Relaxed surfaces of Mo9Se11 (P63/m)

Miller indices refer to the conventional cell with roughly a = 9.4 Å, c = 12.1 Å. A slab's termination, or an adsorbate's site, needn't be the most stable one. Unless it was free, the lattice is the bulk crystal's, which may come from another functional.

A (10-10) slab with N added as an adsorbate (18 Mo, 1 N and 22 Se atoms), relaxed in RPBE with the first 23 atoms held:
41
Lattice="9.7686 0 0 0 12.3105 0 0 0 22.7685" pbc="T T F"
Se 6.14 3.078 6.096
Se 3.169 0.946 6.334
Se 3.169 5.209 6.334
Mo 5.453 0.833 7.399
Mo 5.453 5.322 7.399
Mo 3.947 3.078 7.572
Se 7.871 0.919 8.378
Se 7.871 5.236 8.378
Mo 6.421 3.078 8.701
Se 1.239 7.058 8.741
Se 4.907 7.403 8.661
Se 4.907 11.063 8.661
Se 1.239 11.407 8.741
Mo 3.312 0.754 8.96
Mo 3.312 5.401 8.96
Se 8.069 9.233 9.017
Se 1.879 3.078 9.129
Mo 5.786 0.767 9.99
Mo 5.786 5.389 9.99
Mo 0.709 9.233 9.974
Mo 4.175 3.078 10.294
Mo 8.867 6.922 10.279
Mo 8.867 11.544 10.279
Se 3.018 9.245 11.158
Se 6.572 3.076 11.259
Mo 1.578 6.96 11.326
Mo 1.576 11.532 11.301
Se 3.636 0.899 11.523
Se 3.632 5.263 11.533
Se 9.751 1.245 11.562
Se 9.748 4.919 11.571
Mo 8.278 9.223 11.602
Se 6.76 7.075 11.875
Se 6.755 11.353 11.862
Mo 9.186 7.027 12.837
Mo 9.151 11.473 12.83
Mo 1.077 9.338 12.875
N 1.332 7.268 13.358
Se 1.654 11.566 13.936
Se 8.581 9.224 14.223
Se 2.368 8.018 14.693

A (10-10) slab with N added as an adsorbate (18 Mo, 1 N and 22 Se atoms), relaxed in RPBE with the first 23 atoms held:
41
Lattice="9.7686 0 0 0 12.3105 0 0 0 22.7685" pbc="T T F"
Se 6.14 3.078 6.096
Se 3.169 0.946 6.334
Se 3.169 5.209 6.334
Mo 5.453 0.833 7.399
Mo 5.453 5.322 7.399
Mo 3.947 3.078 7.572
Se 7.871 0.919 8.378
Se 7.871 5.236 8.378
Mo 6.421 3.078 8.701
Se 1.239 7.058 8.741
Se 4.907 7.403 8.661
Se 4.907 11.063 8.661
Se 1.239 11.407 8.741
Mo 3.312 0.754 8.96
Mo 3.312 5.401 8.96
Se 8.069 9.233 9.017
Se 1.879 3.078 9.129
Mo 5.786 0.767 9.99
Mo 5.786 5.389 9.99
Mo 0.709 9.233 9.974
Mo 4.175 3.078 10.294
Mo 8.867 6.922 10.279
Mo 8.867 11.544 10.279
Se 2.997 9.218 11.176
Se 6.575 3.079 11.26
Mo 1.523 6.971 11.326
Mo 1.558 11.522 11.33
Se 3.634 0.897 11.524
Se 3.649 5.265 11.539
Se 9.745 1.233 11.601
Mo 8.254 9.175 11.58
Se 9.687 4.988 11.681
Se 6.782 11.337 11.839
Se 6.832 7.038 11.911
Mo 0.913 9.205 12.717
Mo 9.202 11.459 12.856
Mo 8.986 6.675 13.508
Se 1.733 11.297 13.934
Se 1.673 7.089 13.973
Se 8.453 9.193 14.187
N 8.421 5.766 14.789

A (10-10) slab (18 Mo and 22 Se atoms), relaxed in RPBE with the first 23 atoms held:
40
Lattice="9.7686 0 0 0 12.3105 0 0 0 22.7685" pbc="T T F"
Se 6.14 3.078 6.096
Se 3.169 0.946 6.334
Se 3.169 5.209 6.334
Mo 5.453 0.833 7.399
Mo 5.453 5.322 7.399
Mo 3.947 3.078 7.572
Se 7.871 0.919 8.378
Se 7.871 5.236 8.378
Mo 6.421 3.078 8.701
Se 1.239 7.058 8.741
Se 4.907 7.403 8.661
Se 4.907 11.063 8.661
Se 1.239 11.407 8.741
Mo 3.312 0.754 8.96
Mo 3.312 5.401 8.96
Se 8.069 9.233 9.017
Se 1.879 3.078 9.129
Mo 5.786 0.767 9.99
Mo 5.786 5.389 9.99
Mo 0.709 9.233 9.974
Mo 4.175 3.078 10.294
Mo 8.867 6.922 10.279
Mo 8.867 11.544 10.279
Se 3.001 9.233 11.141
Se 6.583 3.079 11.251
Mo 1.569 6.917 11.314
Mo 1.571 11.552 11.314
Se 3.643 0.904 11.527
Se 3.642 5.254 11.528
Se 9.742 1.248 11.606
Se 9.74 4.909 11.606
Mo 8.232 9.233 11.57
Se 6.784 7.073 11.892
Se 6.783 11.391 11.891
Mo 0.937 9.233 12.7
Mo 9.204 6.985 12.876
Mo 9.202 11.48 12.873
Se 1.713 7.103 13.941
Se 1.713 11.365 13.942
Se 8.509 9.234 14.174
